Relaxed structures: amorphous La0.6P0.4O1.16N0.5 on 4H-SiC

The learned potential PET-MAD made the insulator by melting and quenching. DFT then relaxed each cell, the stacks only partly.

A cell of the glass alone (La24N20O46P16), relaxed in r2SCAN:
106
Lattice="11.1463 0.3098 -0.1427 0.3098 11.8368 0.1136 -0.1427 0.1136 12.0514" pbc="T T T"
La 10.033 2.102 0.222
La 5.788 2.886 0.218
N 1.676 0.453 0.289
O 0.712 3.318 0.326
O 3.771 7.06 0.348
O 10.77 11.44 0.333
O 5.7 5.477 0.377
N 10.355 8.647 0.611
P 1.188 10.933 0.597
N 8.587 6.589 0.902
La 6.004 8.791 0.89
O 4.322 10.196 1.027
O 7.9 10.504 1.03
P 7.686 12.03 1.207
O 1.005 5.933 1.3
La 1.874 7.981 1.423
O 5.952 0.547 1.562
P 9.632 7.588 1.557
O 3.615 2.75 1.719
O 8.588 3.501 1.664
O 1.348 10.337 2.078
La 3.347 0.317 2.216
O 8.368 0.618 2.197
N 5.927 3.611 2.598
La 1.365 4.05 2.586
O 10.558 2.409 2.739
La 9.937 10.326 2.729
La 7.308 5.585 2.871
P 4.48 3.22 3.001
P 9.372 3.377 2.985
N 9.873 7.78 3.103
O 6.548 8.523 3.204
O 9.972 4.778 3.273
O 3.6 4.319 3.634
O 2.81 7.901 3.694
O 4.421 1.967 3.941
O 1.989 0.41 3.959
N 8.345 2.981 4.144
La 6.63 0.951 4.183
O 5.422 10.585 4.309
P 6.628 9.529 4.393
N 8.004 10.362 4.497
O 1.524 5.938 4.57
O 11.112 10.959 4.68
O 1.219 3.245 4.774
La 2.308 10.069 4.759
O 7.833 6.075 5.003
P 2.502 7.08 5.02
La 10.207 6.294 5.227
La 0.334 1.278 5.326
O 3.792 6.377 5.526
O 6.289 8.724 5.7
P 8.478 2.926 5.753
La 2.819 4.103 5.949
N 8.447 1.287 6.04
N 1.85 8.072 6.093
O 9.833 3.519 6.214
La 9.722 10.325 6.385
O 7.349 3.599 6.532
N 5.937 0.846 6.671
La 6.339 6.403 6.71
N 2.808 10.831 6.997
O 2.218 1.654 7.072
O 0.692 5.164 7.111
P 7.413 0.757 7.223
N 9.71 8.015 7.173
La 5.412 10.446 7.239
O 10.692 0.629 7.403
O 8.027 11.11 7.738
P 2.515 0.306 7.792
N 4.96 4.727 7.99
N 8.413 5.869 8.343
P 9.136 7.253 8.38
La 2.104 8.638 8.377
O 3.915 0.448 8.484
O 7.639 1.55 8.546
O 3.606 6.859 8.454
O 6.409 8.307 8.48
O 2.541 4.539 8.551
P 0.977 5.063 8.602
La 5.411 2.48 8.683
La 9.189 3.434 8.729
P 3.889 5.437 8.902
P 0.246 11.873 9.116
N 1.563 0.165 9.16
O 0.944 6.439 9.31
N 4.243 9.413 9.331
O 10.861 10.757 9.277
N 0.266 3.966 9.452
O 10.481 1.417 9.826
O 9.274 7.798 9.826
P 5.649 8.752 9.788
O 6.675 3.642 10.29
N 3.866 5.262 10.528
La 1.848 2.449 10.695
N 5.547 7.395 10.747
N 6.507 9.782 10.704
La 7.473 5.767 10.761
O 4.148 1.854 10.852
La 9.038 10.072 10.88
La 3.871 11.199 10.902
O 9.25 4.182 10.974
La 10.9 5.796 11.292
P 4.555 6.356 11.487
O 1.554 9.908 11.721
O 7.556 1.062 11.853

A cell of the glass alone (La24N20O46P16), relaxed in r2SCAN:
106
Lattice="11.5639 -0.1047 -0.0734 -0.1047 11.5934 -0.0566 -0.0734 -0.0566 12.0722" pbc="T T T"
N 4.265 9.981 0.017
La 1.152 3.297 0.135
O 10.403 3.887 0.381
P 2.829 9.463 0.409
N 8.224 2.579 0.646
La -0.003 11.231 0.727
O 2.336 1.046 0.752
O 5.127 4.916 0.876
O 2.754 8.077 1.097
P 9.669 2.801 1.31
N 10.696 1.545 1.425
La 5.771 2.608 1.416
La 8.249 7.661 1.353
O 5.906 8.084 1.431
O 10.918 8.596 1.45
O 2.488 10.455 1.885
P 2.871 0.519 2.122
N 7.183 11.421 2.193
O 1.376 3.498 2.44
La 5.211 10.056 2.369
N 4.329 0.777 2.539
La 4.456 6.494 2.63
N 9.627 3.4 2.861
O 3.862 3.671 2.926
P 10.825 8.999 2.943
O 11.345 10.45 3.031
O 1.813 0.763 3.223
N 9.372 6.168 3.187
O 9.346 8.966 3.325
P 7.706 0.838 3.385
P 2.44 4.112 3.416
N 2.347 5.693 3.474
O 6.807 6.454 3.457
N 6.763 2.064 3.722
La 11.41 1.971 3.816
P 9.703 4.69 3.797
O 0.172 8.28 3.935
O 4.051 8.675 4.051
N 8.947 0.606 4.324
P 8.094 6.278 4.256
La 1.94 10.111 4.484
O 11.033 4.497 4.559
O 2.148 3.362 4.762
La 4.491 2.122 4.905
N 8.446 4.824 4.963
La 1.122 6.401 5.29
O 8.147 7.388 5.336
O 4.868 4.599 5.369
La 8.741 9.888 5.489
La 8.161 2.497 5.867
N 3.631 11.075 5.904
O 11.194 11.124 6.058
O 1.846 8.638 6.311
La 4.381 8.538 6.364
O 10.832 1.934 6.591
O 6.159 2.141 6.57
P 4.652 5.385 6.634
O 3.34 6.246 6.604
O 5.787 6.416 6.877
P 10.519 0.49 7.041
O 11.018 6.185 7.049
O 8.995 0.256 7.062
O 3.429 1.769 7.167
O 9.884 9.081 7.241
O 6.563 9.952 7.204
P 3.564 0.173 7.388
La 8.266 6.025 7.466
O 4.492 4.468 7.876
La 0.652 9.461 8.117
N 4.944 0.161 8.344
La 1.423 2.165 8.34
O 7.736 3.96 8.331
N 2.233 11.377 8.305
O 0.688 4.54 8.474
P -0.035 5.903 8.518
P 5.742 10.418 8.482
N 11.017 0.197 8.566
La 5.726 2.618 8.701
O 4.732 9.214 8.717
O 1.041 6.934 9.01
La 8.774 9.787 9.113
N 10.243 5.752 9.419
N 8.173 7.421 9.491
La 2.936 5.291 9.65
O 9.487 1.967 9.83
N 6.642 10.597 9.763
P 10.537 0.891 9.962
O 2.745 2.912 10.062
P 9.573 7.087 10.14
O 10.583 8.299 10.083
La 3.687 0.154 10.672
O 0.296 1.48 10.665
La 8.56 4.13 10.786
N 4.739 6.258 10.758
O 9.891 11.331 10.809
O 6.051 3.955 10.866
La 5.889 8.368 10.963
N 1.536 9.68 11.508
O 5.529 1.196 11.557
P 5.67 5.301 11.579
O 1.568 5.359 11.553
O 9.611 6.646 11.637
La 7.643 0.104 11.936
O 7.064 5.94 11.899
La 0.575 7.328 11.931
O 7.913 9.343 11.92

A cell of the glass alone (La24N20O46P16), relaxed in r2SCAN:
106
Lattice="11.5943 0.4214 -0.4195 0.4214 11.9253 0.0456 -0.4195 0.0456 11.9753" pbc="T T T"
N 3.996 2.599 -0.051
La 8.855 9.615 -0.064
La 9.809 5.683 0.243
La 1.451 2.643 0.408
O 2.47 9.153 0.36
La 3.992 7.486 0.737
N 5.323 11.177 0.699
O 6.442 2.001 0.779
N 8.179 7.478 0.794
N 2.016 5.08 1.054
N 0.713 6.212 1.076
P 4.974 2.248 1.165
O 10.926 3.739 1.339
O 10.58 9.965 1.36
La 1.053 10.489 1.62
O 0.054 0.999 1.722
O 9.156 1.911 1.723
P 4.242 0.273 1.755
O 2.717 0.261 1.914
P 10.594 2.355 1.958
P 6.206 10.529 2.004
N 7.788 10.615 2.027
O 8.199 5.254 2.141
P 7.719 6.763 2.121
O 5.575 9.143 2.222
N 5.021 3.261 2.444
O 6.176 6.625 2.435
O 2.432 2.904 2.803
O 3.223 7.332 2.834
N 5.583 11.687 3.068
La 7.426 0.963 3.228
La 1.471 5.989 3.328
La 9.679 9.666 3.417
O 10.888 2.377 3.481
P 3.781 3.187 3.489
N 8.415 7.431 3.481
La 6.54 4.757 4.129
N 10.877 6.207 4.171
La 4.862 8.051 4.212
N 0.626 10.888 4.186
O 0.606 8.248 4.299
N 3.81 4.579 4.356
La 1.745 1.047 4.48
O 4.013 2.027 4.49
P 9.403 6.682 4.536
O 9.14 11.646 4.572
O 2.765 9.501 4.749
P 1.197 9.576 4.915
O 8.651 5.465 5.211
O 1.6 3.732 5.265
La 10.805 4.001 5.322
N 7.034 2.768 5.59
O 5.957 6.451 5.553
P 2.86 4.505 5.699
O 9.505 7.758 5.697
O 5.375 9.628 5.915
La 10.974 12.105 5.929
O 2.445 5.946 6.087
O 0.38 1.483 6.44
O 2.913 0.5 6.52
N 0.812 9.578 6.501
La 4.991 1.659 6.821
La 0.219 7.091 6.778
O 9.365 2.548 6.864
O 3.518 3.846 6.929
P 7.844 2.951 6.951
O 7.604 9.313 7.034
La 3.212 10.112 7.067
O 11.425 5.241 7.208
La 7.41 6.801 7.226
P 6.224 9.97 7.165
N 6.306 11.514 7.488
O 7.885 4.379 7.599
O 7.238 2.045 8.11
N 3.099 7.993 8.432
O 11.093 12.046 8.436
La 1.71 1.338 8.483
N 5.427 9.361 8.463
O 11.142 8.383 8.629
La 8.464 11.434 8.555
La 3.2 5.539 8.823
La 10.176 4.208 8.894
O 9.254 6.737 8.92
O 5.339 6.802 8.939
P 4.561 8.149 9.079
O 2.71 11.066 9.213
N 4.21 1.589 9.432
O 8.914 9.22 9.435
P 9.897 8.029 9.472
P 10.718 0.787 9.837
O 2.415 3.393 9.862
O 9.211 1.087 10.138
O 4.849 4.025 10.102
La 1.508 9.139 10.144
La 5.019 11.213 10.182
N 0.001 1.693 10.285
P 3.842 2.866 10.301
O 7.345 11.507 10.467
O 4.418 8.588 10.581
La 7.235 2.402 10.671
O 8.644 4.109 10.703
N 1.952 6.597 10.711
O 0.007 4.745 11.004
O 10.219 7.85 10.958
O 0.028 11.132 11.236
P 0.996 5.794 11.648

A periodic stack with two interfaces, and hydrogen caps where the channel is cut (C120H24La21N21O47P14Si120), relaxed in r2SCAN:
367
Lattice="9.2284 5.328 0 -9.2284 5.328 0 0 0 45.1216" pbc="T T T"
Si 4.669 2.707 0.042
Si -0.001 5.326 0.024
Si 3.04 5.343 0.003
Si -1.513 7.938 0.042
Si 1.514 7.978 0.037
Si 6.169 5.326 0.469
C -6.124 7.103 0.545
C -3.055 1.792 0.59
C 0.025 1.783 0.565
C -7.698 4.444 0.61
C -4.626 4.422 0.598
C -1.563 4.435 0.579
C 1.536 4.416 0.606
C -3.06 7.105 0.649
C 3.074 7.108 0.633
C -1.525 9.735 0.632
C 4.599 4.471 0.694
C -0.002 7.091 0.711
Si -3.073 1.792 2.543
Si 0.016 1.785 2.467
Si -7.685 4.446 2.492
Si -4.623 4.437 2.484
Si -1.54 4.438 2.481
Si 1.533 4.432 2.492
Si -6.151 7.096 2.466
Si -3.07 7.093 2.52
Si -0.001 7.096 2.545
Si 3.07 7.109 2.506
Si 4.601 4.443 2.582
Si -1.526 9.754 2.564
C -1.538 0.888 3.142
C 1.538 0.888 3.142
C -6.152 3.552 3.142
C -3.076 3.552 3.142
C 0 3.552 3.142
C 3.076 3.552 3.142
C 6.152 3.552 3.142
C -4.614 6.216 3.142
C -1.538 6.216 3.142
C 1.538 6.216 3.142
C 4.614 6.216 3.142
C 0 8.88 3.142
Si -1.538 0.888 5.036
Si 1.538 0.888 5.036
Si -6.152 3.552 5.036
Si -3.076 3.552 5.036
Si 0 3.552 5.036
Si 3.076 3.552 5.036
Si 6.152 3.552 5.036
Si -4.614 6.216 5.036
Si -1.538 6.216 5.036
Si 1.538 6.216 5.036
Si 4.614 6.216 5.036
Si 0 8.88 5.036
C -3.076 1.776 5.666
C 0 1.776 5.666
C 3.076 1.776 5.666
C -7.69 4.44 5.666
C -4.614 4.44 5.666
C -1.538 4.44 5.666
C 1.538 4.44 5.666
C 4.614 4.44 5.666
C 7.69 4.44 5.666
C -3.076 7.104 5.666
C 0 7.104 5.666
C 3.076 7.104 5.666
Si -3.076 1.776 7.554
Si 0 1.776 7.554
Si 3.076 1.776 7.554
Si -7.69 4.44 7.554
Si -4.614 4.44 7.554
Si -1.538 4.44 7.554
Si 1.538 4.44 7.554
Si 4.614 4.44 7.554
Si 7.69 4.44 7.554
Si -3.076 7.104 7.554
Si 0 7.104 7.554
Si 3.076 7.104 7.554
C 0 0 8.178
C -4.614 2.664 8.178
C -1.538 2.664 8.178
C 1.538 2.664 8.178
C 4.614 2.664 8.178
C -6.152 5.328 8.178
C -3.076 5.328 8.178
C 0 5.328 8.178
C 3.076 5.328 8.178
C 6.152 5.328 8.178
C -1.538 7.992 8.178
C 1.538 7.992 8.178
Si 0 0 10.071
Si -4.614 2.664 10.071
Si -1.538 2.664 10.071
Si 1.538 2.664 10.071
Si 4.614 2.664 10.071
Si -6.152 5.328 10.071
Si -3.076 5.328 10.071
Si 0 5.328 10.071
Si 3.076 5.328 10.071
Si 6.152 5.328 10.071
Si -1.538 7.992 10.071
Si 1.538 7.992 10.071
C -3.076 1.776 10.702
C 0 1.776 10.702
C 3.076 1.776 10.702
C -7.69 4.44 10.702
C -4.614 4.44 10.702
C -1.538 4.44 10.702
C 1.538 4.44 10.702
C 4.614 4.44 10.702
C 7.69 4.44 10.702
C -3.076 7.104 10.702
C 0 7.104 10.702
C 3.076 7.104 10.702
H -3.076 1.776 11.772
H 0 1.776 11.772
H 3.076 1.776 11.772
H -7.69 4.44 11.772
H -4.614 4.44 11.772
H -1.538 4.44 11.772
H 1.538 4.44 11.772
H 4.614 4.44 11.772
H 7.69 4.44 11.772
H -3.076 7.104 11.772
H 0 7.104 11.772
H 3.076 7.104 11.772
H -3.076 1.776 15.632
H 0 1.776 15.632
H 3.076 1.776 15.632
H -7.69 4.44 15.632
H -4.614 4.44 15.632
H -1.538 4.44 15.632
H 1.538 4.44 15.632
H 4.614 4.44 15.632
H 7.69 4.44 15.632
H -3.076 7.104 15.632
H 0 7.104 15.632
H 3.076 7.104 15.632
C -3.076 1.776 16.702
C 0 1.776 16.702
C 3.076 1.776 16.702
C -7.69 4.44 16.702
C -4.614 4.44 16.702
C -1.538 4.44 16.702
C 1.538 4.44 16.702
C 4.614 4.44 16.702
C 7.69 4.44 16.702
C -3.076 7.104 16.702
C 0 7.104 16.702
C 3.076 7.104 16.702
Si 0 0 17.333
Si -4.614 2.664 17.333
Si -1.538 2.664 17.333
Si 1.538 2.664 17.333
Si 4.614 2.664 17.333
Si -6.152 5.328 17.333
Si -3.076 5.328 17.333
Si 0 5.328 17.333
Si 3.076 5.328 17.333
Si 6.152 5.328 17.333
Si -1.538 7.992 17.333
Si 1.538 7.992 17.333
C 0 0 19.227
C -4.614 2.664 19.227
C -1.538 2.664 19.227
C 1.538 2.664 19.227
C 4.614 2.664 19.227
C -6.152 5.328 19.227
C -3.076 5.328 19.227
C 0 5.328 19.227
C 3.076 5.328 19.227
C 6.152 5.328 19.227
C -1.538 7.992 19.227
C 1.538 7.992 19.227
Si -3.076 1.776 19.85
Si 0 1.776 19.85
Si 3.076 1.776 19.85
Si -7.69 4.44 19.85
Si -4.614 4.44 19.85
Si -1.538 4.44 19.85
Si 1.538 4.44 19.85
Si 4.614 4.44 19.85
Si 7.69 4.44 19.85
Si -3.076 7.104 19.85
Si 0 7.104 19.85
Si 3.076 7.104 19.85
C -3.076 1.776 21.738
C 0 1.776 21.738
C 3.076 1.776 21.738
C -7.69 4.44 21.738
C -4.614 4.44 21.738
C -1.538 4.44 21.738
C 1.538 4.44 21.738
C 4.614 4.44 21.738
C 7.69 4.44 21.738
C -3.076 7.104 21.738
C 0 7.104 21.738
C 3.076 7.104 21.738
Si -1.538 0.888 22.369
Si 1.538 0.888 22.369
Si -6.152 3.552 22.369
Si -3.076 3.552 22.369
Si 0 3.552 22.369
Si 3.076 3.552 22.369
Si 6.152 3.552 22.369
Si -4.614 6.216 22.369
Si -1.538 6.216 22.369
Si 1.538 6.216 22.369
Si 4.614 6.216 22.369
Si 0 8.88 22.369
C -1.538 0.888 24.262
C 1.538 0.888 24.262
C -6.152 3.552 24.262
C -3.076 3.552 24.262
C 0 3.552 24.262
C 3.076 3.552 24.262
C 6.152 3.552 24.262
C -4.614 6.216 24.262
C -1.538 6.216 24.262
C 1.538 6.216 24.262
C 4.614 6.216 24.262
C 0 8.88 24.262
Si -0.002 1.788 24.907
Si -7.689 4.44 24.853
Si -4.623 4.444 24.885
Si -1.528 4.434 24.897
Si 1.547 4.449 24.934
Si 4.609 4.439 24.9
Si 7.682 4.446 24.888
Si -6.151 7.099 24.902
Si -3.072 7.092 24.863
Si 0.001 7.103 24.883
Si 3.075 7.113 24.899
Si 6.151 7.087 24.916
C -3.063 7.069 26.734
C 1.522 9.77 26.689
C 0.001 1.806 26.805
C -4.626 4.449 26.766
C -1.515 4.425 26.771
C 4.601 4.414 26.794
C 7.664 4.443 26.78
C 1.572 4.473 26.838
C -6.148 7.085 26.807
C 0.004 7.104 26.756
C 3.072 7.146 26.802
C 6.138 7.055 26.834
Si 0.002 0.013 27.331
Si -3.056 5.295 27.334
Si -4.596 7.949 27.32
Si -1.527 7.977 27.348
Si 1.511 8.024 27.333
Si -4.606 2.687 27.398
Si -6.203 5.298 27.431
Si -1.541 2.657 27.465
Si 1.558 2.697 27.472
Si 0.018 5.342 27.468
Si 6.116 5.258 27.48
Si 3.115 5.393 27.512
O -4.364 2.93 29.045
O -3.042 5.055 29.002
O -4.345 7.856 29.009
N -1.687 7.986 29.042
O 1.384 8.255 29.011
N 0.118 10.586 29.023
O 1.662 2.699 29.063
N -6.482 5.183 29.142
O 0.013 5.503 29.058
N 3.424 5.758 29.135
N -1.77 2.705 29.184
N 5.961 4.833 29.352
P -3.03 3.583 29.622
P 1.387 9.778 29.648
P -3.011 8.51 29.698
P 4.474 5.348 30.19
La 2.924 1.939 30.721
La -0.225 6.926 30.759
La -0.966 0.898 30.999
O -3.177 3.76 31.101
O 3.96 4.17 31.064
O -3.031 8.155 31.16
N 1.041 9.618 31.173
O 5.047 6.304 31.305
N 0.956 2.247 32.017
O 0.038 4.791 32.054
O -5.647 5.133 32.349
P 0.071 3.398 32.667
O 7.677 4.503 32.816
N -1.401 2.544 33.049
La -4.08 2.946 33.068
La 5.148 4.342 33.178
O -5.191 7.424 33.242
N -0.12 7.651 33.219
P -5.053 5.92 33.52
La 1.407 9.74 33.456
O -3.639 5.423 33.775
P -1.224 8.625 33.798
O 3.143 4.624 34.165
O 2.983 8.071 34.178
O -2.575 8.028 34.257
N 0.296 3.676 34.36
La 1.299 6.072 34.534
P -0.76 2.419 34.589
O -5.925 5.641 34.793
O 5.937 6.552 34.854
O -0.64 9.369 35.032
O 0.147 1.259 35.109
La 2.55 2.73 35.262
O -3.429 3.532 35.707
P -2.572 2.223 35.814
La -2.999 6.24 36.005
N 1.14 7.576 36.435
O -4.636 7.769 36.441
La 3.218 8.576 36.612
O -0.703 5.747 36.699
O 2.009 4.514 36.865
N -2.083 1.791 37.232
La 8.416 4.912 37.151
P 0.068 6.957 37.42
N 3.565 6.516 37.824
O -7.22 4.838 38.029
P 2.443 5.452 38.045
O -4.1 5.515 38.118
N -0.962 7.896 38.148
La -0.386 3.559 38.463
O 6.412 4.515 38.513
O 0.969 6.032 38.533
La 4.577 2.913 38.695
N 0.38 1.304 38.909
O 2.694 4.445 39.217
La 5.679 6.601 39.196
P -7.617 5.652 39.287
N -2.526 3.859 39.502
P -3.629 4.995 39.499
N -6.586 6.715 39.946
O -3.15 6.302 40.287
O -4.84 4.537 40.387
La -1.52 8.652 40.366
O 1.117 9.968 40.401
O 0.07 3.65 40.779
O 5.174 3.504 40.956
O 7.151 5.769 41.046
O 3.91 6.469 41.055
N 0.016 6.957 41.323
La 1.828 4.962 41.566
La 0.078 1.373 41.772
La 2.943 8.527 41.816
La -1.789 4.579 41.904
La -4.954 6.807 42.035
La 5.34 5.373 42.477
P 0.047 7.069 42.895
O 1.63 2.669 43.319
O -1.505 2.683 43.386
O -6.176 5.205 43.394
N -0.019 5.525 43.443
O 4.615 7.853 43.444
O 3.141 5.26 43.515
O 9.054 5.26 43.485
O -3.27 5.508 43.459
O -1.296 7.843 43.489
N 1.337 7.846 43.468
O 4.882 3.008 43.591
Si -1.496 2.67 45.018
Si 1.575 2.665 44.961
Si -6.161 5.295 45.032
Si -9.225 5.328 45.07
Si -3.124 5.347 45.08
Si 4.591 7.983 45.054
